Relaxed structures: amorphous Zr60Ti21Ta13Si6

A learned potential made each cell by melting and quenching, and DFT then relaxed it at 0 K.

A cell of the glass, with its volume free (Si6Ta12Ti21Zr59), relaxed in r2SCAN:
98
Lattice="12.6707 0 0 0 12.6707 0 0 0 12.6707" pbc="T T T"
Zr 6.077 7.694 0.241
Ti 7.513 2.356 0.399
Zr 12.651 6.659 0.377
Zr 4.62 4.322 0.455
Zr 8.382 9.764 0.619
Si 12.559 3.929 0.742
Zr 1.321 12.516 0.894
Ti 6.913 12.31 1.064
Ti 0.822 9.493 1.218
Zr 11.229 11.383 1.236
Zr 2.456 2.455 1.375
Zr 8.999 6.86 1.53
Zr 9.842 3.557 1.791
Ti 4 12.025 1.788
Ta 2.002 5.142 2.013
Zr 3.651 9.229 2.133
Ti 6.99 4.645 2.284
Zr 5.395 1.828 2.422
Zr 9.36 0.886 2.596
Ta 6.279 9.806 2.649
Zr 4.951 6.568 2.769
Zr 12.589 2.095 2.872
Zr 11.793 5.466 3.018
Zr 11.26 8.825 2.955
Ta 9.054 10.779 3.389
Zr 1.473 7.496 3.462
Ti 1.693 10.938 3.526
Ti 6.909 12.553 3.72
Ta 2.71 0.993 3.922
Si 8.985 5.236 3.873
Zr 4.243 3.724 3.992
Zr 11.772 11.99 4.203
Zr 8.003 7.877 4.277
Ta 4.325 11.266 4.335
Zr 7.688 2.822 4.534
Zr 10.699 3.125 4.808
Ti 5.168 8.398 4.904
Zr 1.291 4.216 4.954
Si 3.48 6.17 5.164
Zr 10.858 7.02 5.314
Zr 6.301 5.558 5.487
Ta 2.799 9.143 5.502
Zr 7.077 10.53 5.512
Ta 0.185 9.533 5.588
Zr 5.255 1.124 5.727
Zr 9.19 0.133 5.791
Ti 10.049 9.769 5.844
Zr 0.132 1.553 6.249
Si 2.83 2.277 6.272
Zr 2.166 12.091 6.364
Ta 8.978 4.891 6.515
Zr 1.18 6.833 6.661
Zr 4.224 4.341 7.404
Zr 11.678 5.043 7.497
Ti 9.048 7.452 7.493
Zr 4.485 10.712 7.531
Zr 10.248 2.433 7.744
Zr 7.236 2.905 7.746
Zr 4.031 7.331 7.652
Zr 6.615 8.697 7.776
Zr 11.825 11.536 7.753
Ti 8.883 10.458 8.045
Zr 6.898 12.577 8.047
Zr 11.606 8.617 8.132
Zr 1.863 9.43 8.355
Zr 6.753 5.795 8.547
Zr 1.623 3.552 8.566
Zr 4.217 1.433 8.698
Ta 12.449 1.342 9.284
Ti 9.23 4.879 9.336
Zr 2.153 12.122 9.518
Zr 9.652 0.103 9.551
Zr 1.657 6.563 9.633
Si 4.888 11.748 10.142
Zr 4.538 8.97 10.222
Zr 11.191 6.887 10.299
Ti 6.214 3.234 10.396
Zr 4.559 5.87 10.446
Si 3.631 3.32 10.55
Zr 11.953 3.972 10.535
Ti 10.005 10.044 10.5
Ta 7.363 10.683 10.473
Zr 8.157 7.836 10.581
Ti 9.082 2.645 10.779
Ti 6.893 0.687 10.933
Zr 12.268 11.755 11.051
Ta 1.536 1.804 11.216
Zr 0.687 9.041 11.163
Ta 1.894 4.739 11.812
Zr 7.374 5.122 11.917
Ti 2.965 10.746 12.039
Zr 4.336 0.956 12.065
Ti 10.11 5.062 12.212
Ti 9.145 12.39 12.19
Zr 11.431 1.58 12.469
Ti 5.446 10.585 12.51
Zr 3.028 7.324 12.645
Ti 10.857 8.685 12.648

A cell of the glass, with its volume free (Si6Ta14Ti21Zr61), relaxed in r2SCAN:
102
Lattice="12.8343 0 0 0 12.8343 0 0 0 12.8343" pbc="T T T"
Si 4.318 0.987 0.164
Zr 12.769 2.852 0.184
Ti 4.325 11.117 0.218
Ti 9.654 11.101 0.237
Ti 11.654 0.255 0.37
Ti 1.726 0.634 0.533
Zr 2.556 6.479 0.572
Zr 9.622 3.278 0.699
Zr 2.857 3.407 0.753
Ti 10.781 8.476 0.818
Zr 6.392 2.852 0.998
Si 9.521 6.07 1.25
Zr 12.409 5.611 1.372
Zr 6.796 12.758 1.392
Ta 1.602 10.967 1.506
Ti 5.124 5.421 1.894
Zr 7.334 7.726 1.867
Zr 3.721 8.809 2.111
Zr 0.62 8.31 2.17
Zr 10.029 0.891 2.449
Ti 3.62 12.31 2.508
Ti 6.056 10.341 2.737
Zr 11.427 10.766 2.659
Ta 8.747 9.987 2.844
Ta 7.621 5.006 2.936
Ti 0.544 0.159 3.038
Zr 3.993 2.261 3.138
Zr 0.528 2.845 3.358
Zr 10.445 4.289 3.381
Zr 2.809 5.057 3.409
Zr 10.67 7.542 3.355
Zr 7.433 2.273 4.101
Ti 5.61 12.723 4.198
Zr 5.343 7.434 4.296
Zr 1.154 10.432 4.391
Zr 0.075 5.63 4.471
Zr 8.607 12.428 4.599
Ta 5.523 4.546 4.778
Zr 8.203 7.458 4.763
Zr 4.112 10.24 4.796
Zr 2.405 7.52 4.919
Ti 10.63 1.99 5.059
Zr 2.784 0.275 5.377
Ta 9.942 9.865 5.379
Zr 11.835 12.21 5.441
Ti 8.585 4.261 5.568
Si 4.917 2.053 5.659
Zr 7 10.155 5.697
Si 0.439 1.64 5.935
Zr 12.37 8.386 5.876
Zr 2.559 3.53 6.008
Ti 12.044 3.838 6.462
Zr 10.439 6.34 6.535
Si 8.542 1.676 6.71
Ti 4.207 5.786 6.854
Zr 6.339 0.136 7.031
Zr 7.06 6.255 7.044
Zr 2.023 9.33 7.214
Zr 1.267 6.056 7.522
Zr 5.006 8.46 7.484
Zr 9.111 11.783 7.512
Zr 6.323 3.404 7.62
Ti 4.121 11.325 7.571
Zr 11.227 1.247 7.834
Zr 8.796 8.794 7.86
Zr 11.647 10.473 7.957
Zr 1.318 12.345 7.963
Zr 9.41 3.812 8.178
Zr 3.895 1.305 8.372
Si 6.576 10.568 8.453
Zr 1.033 2.421 8.681
Ta 11.973 4.528 9.013
Zr 12.033 7.362 9.047
Zr 3.304 4.313 9.174
Ti 8.223 1.146 9.385
Zr 8.864 6.496 9.554
Ta 5.85 5.73 9.681
Zr 0.961 9.876 9.912
Zr 3.072 7.265 10.033
Ti 6.702 8.394 10.159
Zr 4.294 9.973 10.165
Ti 8.228 11.175 10.406
Zr 10.62 12.28 10.423
Zr 5.544 2.747 10.663
Zr 10.503 9.199 10.675
Zr 5.762 12.621 10.737
Ta 0.384 0.195 10.826
Zr 10.911 2.326 10.761
Zr 8.224 3.63 10.906
Ti 2.775 12.133 11.013
Ti 2.598 2.107 11.1
Zr 1.007 5.055 11.066
Zr 10.699 5.631 11.56
Ti 4.283 5.127 11.753
Ta 0.133 7.752 12.002
Ta 8.545 0.743 12.078
Ta 8.593 7.932 12.12
Ta 2.484 9.254 12.284
Ta 5.057 7.818 12.386
Ta 12.493 10.596 12.466
Zr 7.098 5.544 12.601
Zr 6.859 10.161 12.629

A cell of the glass, with its volume free (Si6Ta12Ti21Zr59), relaxed in r2SCAN:
98
Lattice="12.6621 0 0 0 12.6621 0 0 0 12.6621" pbc="T T T"
Ti 0.979 2.568 0.234
Ti 7.944 1.026 0.396
Zr 4.013 3.901 0.365
Ta 9.399 5.632 0.397
Zr 11.461 10.165 0.734
Ti 4.035 11.441 0.658
Ti 1.555 7.205 0.982
Ti 12.361 0.413 1.311
Zr 12.204 5.083 1.369
Zr 10.326 2.79 1.468
Ti 5.457 1.448 1.581
Zr 6.742 4.242 1.64
Si 1.73 11.499 1.709
Ti 3.272 9.059 1.923
Zr 7.567 7.137 2.097
Ta 8.853 9.935 2.075
Zr 6.59 11.723 2.153
Ti 2.642 1.303 2.252
Ta 2.208 4.425 2.344
Zr 9.876 12.656 2.264
Ti 4.386 6.44 2.485
Zr 10.658 7.573 2.503
Si 0.351 2.569 2.737
Zr 0.623 9.39 2.97
Ta 9.207 4.89 3.148
Zr 5.882 9.054 3.333
Ti 4.455 3.152 3.403
Zr 7.709 2.132 3.511
Zr 1.379 6.712 3.687
Zr 3.543 11.361 3.76
Ti 10.94 10.462 3.955
Zr 0.657 0.008 4.183
Zr 10.865 2.095 4.361
Ti 5.651 0.556 4.636
Zr 11.756 4.939 4.554
Zr 6.363 5.91 4.586
Zr 8.357 11.827 4.62
Si 3.606 5.336 4.73
Ti 8.576 9.094 4.731
Ta 3.767 8.105 4.834
Zr 1.631 3.334 5.062
Si 3.244 1.257 5.18
Ta 9.087 6.681 5.3
Zr 11.732 7.834 5.441
Zr 5.641 3.243 5.838
Zr 1.327 9.797 5.843
Ti 5.596 10.691 5.755
Zr 9.116 4.064 6.158
Zr 10.895 0.228 6.434
Zr 1.537 6.341 6.573
Zr 8.147 1.466 6.694
Zr 6.362 8.379 6.689
Ta 3.433 11.763 6.822
Zr 11.094 10.192 6.977
Zr 1.239 0.756 7.227
Zr 11.974 3.006 7.189
Zr 4.418 5.912 7.354
Ta 7.439 5.967 7.523
Zr 8.139 11.199 7.491
Zr 3.399 8.945 7.731
Zr 5.553 0.744 7.757
Zr 3.373 2.936 7.857
Zr 11.181 5.909 7.911
Zr 9.167 8.176 7.991
Ti 0.229 8.301 8.18
Ti 5.527 10.654 8.622
Zr 6.636 3.7 8.703
Zr 1.12 4.728 8.985
Zr 0.907 10.932 8.998
Zr 9.8 2.802 9.113
Ti 10.484 12.375 9.185
Zr 5.942 7.624 9.727
Zr 3.286 0.02 9.754
Zr 7.889 0.651 9.846
Ta 0.055 1.329 9.853
Zr 2.287 7.353 10.029
Ti 7.882 9.988 10.017
Zr 9.096 5.927 10.087
Zr 10.984 9.401 10.147
Ta 4.161 5.068 10.206
Ta 2.373 2.742 10.573
Zr 3.883 9.861 10.803
Zr 5.484 2.487 10.861
Zr 11.661 3.885 11.117
Si 11.94 11.709 11.156
Zr 11.967 6.916 11.446
Zr 5.935 12.13 11.429
Ti 10.592 1.179 11.756
Zr 8.348 3.375 11.776
Ta 1.64 5.095 11.863
Ti 6.732 5.833 11.861
Zr 9.066 11.313 12.001
Ti 1.521 12.568 11.989
Zr 9.039 8.222 12.105
Zr 1.283 9.651 12.053
Si 3.62 1.244 12.383
Zr 4.208 7.185 12.42
Zr 6.329 9.369 12.653

A cell of the glass, with its volume free (Si6Ta14Ti21Zr61), relaxed in r2SCAN:
102
Lattice="12.8592 0 0 0 12.8592 0 0 0 12.8592" pbc="T T T"
Ti 8.05 1.663 0.182
Ti 0.191 5.715 0.161
Si 12.267 8.54 0.161
Zr 4.982 3.663 0.389
Zr 5.568 0.494 0.553
Ti 2.764 1.436 0.724
Si 2.036 3.962 1.003
Ti 7.518 7.415 1.181
Ta 9.253 12.061 1.218
Zr 8.194 4.479 1.285
Zr 7.144 10.469 1.385
Zr 11.905 10.972 1.48
Ti 9.854 2.034 1.664
Zr 12.808 2.384 1.733
Ta 4.672 8.548 1.708
Ti 9.79 8.926 1.651
Zr 2.758 6.408 1.865
Zr 1.852 9.599 1.994
Ti 11.102 4.766 2.075
Zr 4.385 11.337 2.512
Zr 12.182 7.477 2.59
Zr 5.848 5.848 2.787
Zr 1.535 12.748 2.881
Zr 6.408 2.709 2.97
Zr 3.049 2.814 3.234
Ta 0.828 4.961 3.298
Zr 7.711 0.166 3.411
Zr 11.043 0.22 3.549
Ti 9.133 6.443 3.465
Zr 7.151 8.432 3.72
Zr 9.45 10.595 3.982
Zr 9.42 3.445 4.166
Ta 3.942 8.431 4.341
Zr 12.685 10.396 4.266
Zr 12.552 2.693 4.661
Zr 3.711 5.436 4.74
Zr 4.877 0.478 4.752
Ta 11.533 5.717 4.904
Zr 1.057 7.571 4.932
Ti 10.696 8.271 5.037
Ta 5.931 10.497 5.044
Zr 2.908 11.088 5.114
Ti 7.027 4.789 5.204
Si 5.051 3.086 5.324
Ti 0.569 12.756 5.801
Zr 7.528 1.947 6.036
Ta 2.715 2.178 6.077
Zr 5.926 7.21 6.242
Ta 8.069 12.075 6.399
Ti 9.052 6.394 6.512
Zr 10.554 0.826 6.599
Zr 1.195 4.842 6.614
Zr 8.157 9.305 6.56
Ti 10.919 10.632 6.674
Ti 3.056 7.281 6.914
Zr 10.67 3.905 7.03
Zr 1.052 9.968 7.109
Ta 4.563 4.694 7.296
Ta 4.408 9.489 7.325
Ti 5.307 11.975 7.295
Ta 0.315 2.042 7.356
Zr 11.862 7.242 7.518
Zr 2.658 12.725 7.867
Zr 5.185 1.947 8.085
Zr 7.46 4.167 8.104
Ti 7.134 6.776 8.848
Si 7.107 0.001 8.894
Si 2.696 5.543 8.868
Zr 12.596 12.308 8.877
Zr 2.404 2.894 9.029
Zr 9.426 8.406 9.017
Si 11.821 9.666 9.022
Zr 9.621 11.647 9.005
Zr 6.608 10.059 9.181
Zr 1.368 7.913 9.255
Zr 8.944 1.935 9.393
Zr 9.891 5.395 9.464
Zr 11.751 2.235 9.624
Zr 4.497 7.462 9.626
Zr 0.087 4.949 9.854
Zr 3.109 10.306 9.852
Ti 5.082 4.412 10.064
Ta 4.857 12.491 10.275
Ti 1.987 0.31 10.619
Ta 11.872 7.565 10.65
Ta 6.491 1.96 10.875
Ti 3.908 2.092 11.212
Zr 7.598 4.885 11.224
Zr 0.481 10.381 11.268
Zr 7.73 11.919 11.417
Zr 7.742 8.235 11.456
Zr 2.736 5.233 11.56
Zr 10.341 10.096 11.703
Zr 10.453 0.428 11.769
Ti 0.82 2.908 11.8
Zr 10.641 3.608 12.098
Zr 5.17 9.92 12.069
Zr 2.298 8.168 12.161
Zr 5.238 6.651 12.442
Zr 10.123 6.625 12.698
Ti 2.972 11.597 12.708
Zr 0.394 0.165 12.779

A cell of the glass, with its volume free (Si6Ta12Ti21Zr59), relaxed in r2SCAN:
98
Lattice="12.6892 0 0 0 12.6892 0 0 0 12.6892" pbc="T T T"
Zr 12.018 4.503 0.121
Zr 11.071 10.995 0.066
Zr 7.02 5.885 0.319
Si 1.049 10.62 0.326
Zr 10.544 1.733 0.4
Si 9.342 4.35 0.468
Zr 5.499 9.137 0.538
Zr 8.231 12.253 0.491
Zr 4.927 1.907 0.864
Zr 10.194 6.969 1.235
Ta 5.393 11.886 1.326
Zr 3.503 4.664 1.584
Ta 2.804 7.659 1.765
Si 7.639 7.993 1.947
Zr 1.201 2.798 1.968
Ti 8.556 2.53 2.241
Ta 3.056 10.473 2.152
Zr 0.542 6.093 2.282
Zr 0.232 12.176 2.437
Ti 6.101 3.903 2.485
Ti 5.399 6.819 2.5
Zr 0.31 9.121 2.514
Zr 9.697 9.73 2.532
Ti 3.104 0.502 2.608
Zr 10.701 4.397 2.922
Ti 8.073 5.563 3.072
Ti 6.457 0.939 3.159
Zr 6.737 10.417 3.248
Ta 11.679 1.827 3.324
Zr 9.506 12.663 3.325
Zr 2.855 5.486 4.224
Ti 4.304 2.579 4.306
Zr 4.08 8.78 4.269
Zr 11.025 7.504 4.36
Ti 11.585 10.475 4.594
Zr 7.68 7.889 4.687
Zr 7.52 3.116 4.819
Zr 1.781 11.127 4.768
Zr 1.497 1.604 4.894
Zr 5.706 5.34 5.026
Zr 4.675 12.244 5.081
Zr 0.048 4.641 5.221
Zr 1.228 7.89 5.238
Ta 10.356 2.762 5.519
Zr 8.814 10.603 5.471
Ta 11.413 0.261 5.679
Zr 9.474 5.543 5.871
Zr 8.183 0.633 6.182
Zr 5.93 9.588 6.411
Ti 2.676 3.606 6.513
Zr 3.782 7.074 6.732
Ti 9.729 8.358 6.946
Zr 5.713 1.935 7.152
Zr 12.378 9.683 7.172
Ta 11.876 6.849 7.288
Zr 2.904 9.95 7.273
Ti 3.043 0.924 7.392
Ti 0.768 12.103 7.531
Ta 8.334 3.551 7.622
Zr 6.892 6.693 7.632
Zr 0.301 2.126 7.687
Ti 11.324 4.269 7.813
Zr 4.896 4.535 7.908
Ti 1.451 5.521 7.906
Si 10.218 1.683 7.968
Zr 10.199 11.56 8.062
Zr 6.103 11.903 8.094
Ta 9.367 6.104 8.796
Zr 7.975 9.441 8.871
Ti 1.287 8.186 9.247
Zr 5.074 9.177 9.334
Ta 2.697 3.423 9.412
Ti 3.467 11.641 9.386
Zr 8.161 0.975 9.598
Zr 3.771 6.617 9.672
Zr 10.781 8.904 9.867
Ta 1.659 0.836 9.981
Zr 7.181 4.331 10.004
Zr 12.185 5.888 10.105
Ti 11.24 0.474 10.326
Zr 4.941 1.442 10.285
Zr 0.544 10.858 10.345
Zr 10.065 3.43 10.379
Ti 0.21 3.01 10.646
Ti 6.694 7.25 10.64
Si 9.211 11.266 10.685
Zr 6.215 11.408 11.074
Ta 9.413 6.381 11.342
Zr 4.781 4.261 11.529
Zr 2.94 9.093 11.671
Zr 2.006 5.593 11.805
Ti 2.548 2.577 12.059
Zr 7.522 2.424 12.244
Zr 12.616 8.135 12.188
Zr 8.503 9.129 12.264
Zr 3.137 12.224 12.317
Ti 0.36 0.62 12.413
Si 4.396 6.783 12.523

A cell of the glass, with its volume free (Si6Ta14Ti21Zr61), relaxed in r2SCAN:
102
Lattice="12.8419 0 0 0 12.8419 0 0 0 12.8419" pbc="T T T"
Ti 0.029 2.977 0.159
Ti 5.284 12.567 0.186
Ti 12.697 0.069 0.429
Ta 10.12 2.493 0.397
Ta 4.231 7.043 0.453
Si 8.355 6.338 0.55
Ti 5.107 2.37 0.947
Zr 2.811 4.677 1.15
Zr 4.949 9.862 1.127
Zr 2.307 1.549 1.159
Si 9.347 9.937 1.215
Zr 1.692 7.782 1.334
Zr 2.121 10.97 1.289
Zr 9.867 12.641 1.39
Ti 7.243 8.478 1.734
Ti 7.553 2.027 1.947
Zr 6.19 5.18 1.861
Zr 12.635 5.241 2.097
Zr 10.489 7.54 2.063
Zr 12.17 10.157 2.061
Zr 7.135 11.798 2.095
Zr 9.49 4.536 2.346
Ta 11.795 2.071 2.621
Zr 3.929 12.816 3.055
Zr 4.769 7.425 3.223
Ti 9.44 1.75 3.748
Zr 4.285 3.443 3.713
Si 0.076 7.65 3.697
Zr 0.901 12.48 3.65
Zr 1.329 2.932 3.811
Ta 2.195 6.055 3.77
Zr 7.89 6.915 3.933
Zr 2.21 9.598 3.905
Zr 9.17 9.835 3.902
Si 10.955 12.253 3.857
Zr 6.04 10.133 4.159
Zr 6.023 0.994 4.596
Zr 7.492 3.953 4.583
Ti 8.365 12.425 4.559
Ti 10.461 3.849 4.938
Ti 12.775 5.21 5.148
Zr 12.085 9.997 5.22
Zr 10.488 6.965 5.258
Zr 11.95 1.445 5.53
Ta 3.226 1.59 5.713
Zr 5.291 5.751 5.86
Zr 3.905 8.321 5.893
Zr 2.524 4.598 6.182
Ti 1.197 7.384 6.21
Zr 4.067 11.695 6.261
Ti 5.547 3.173 6.495
Zr 6.887 8.193 6.485
Zr 8.599 2.053 6.707
Ti 9.477 9.381 6.747
Zr 10.132 12.157 6.722
Ti 1.288 12.626 6.673
Ta 1.662 9.948 6.774
Zr 7.19 11.212 7.082
Zr 8.222 5.407 7.311
Ti 5.87 0.907 7.571
Zr 11.167 4.498 7.588
Ta 11.84 8.052 7.605
Zr 0.886 2.65 7.756
Si 3.184 6.652 8.051
Ti 11.117 1.447 8.384
Zr 4.46 9.173 8.51
Zr 12.329 11.118 8.484
Zr 3.289 1.086 8.636
Ti 9.363 7.727 8.732
Zr 3.853 4.004 8.756
Zr 0.893 5.479 8.826
Zr 5.779 6.331 9.008
Ti 8.198 0.516 9.076
Ta 2.457 11.151 9.076
Zr 6.8 3.229 9.291
Zr 1.301 8.365 9.454
Zr 9.423 10.781 9.547
Zr 7.109 9.01 9.553
Zr 5.594 11.863 9.859
Zr 11.184 6.271 10.063
Si 11.486 9.018 10.102
Zr 0.68 0.727 10.234
Zr 9.449 3.148 10.21
Ta 12.151 3.379 10.354
Ta 8.243 5.788 10.527
Ta 3.237 6.404 10.747
Zr 10.692 0.439 11.008
Ta 4.942 1.69 11.01
Zr 2.302 3.221 11.147
Zr 3.731 9.422 11.373
Zr 0.706 10.677 11.46
Zr 5.192 4.586 11.678
Zr 2.985 12.489 11.705
Zr 9.364 8.258 11.78
Ti 6.309 7.377 11.915
Zr 7.68 0.983 12.039
Ta 0.698 5.479 11.956
Zr 7.59 10.716 12.122
Ti 10.931 10.736 12.19
Zr 12.425 7.969 12.389
Ti 10.652 5.204 12.545
Ta 7.815 3.864 12.67
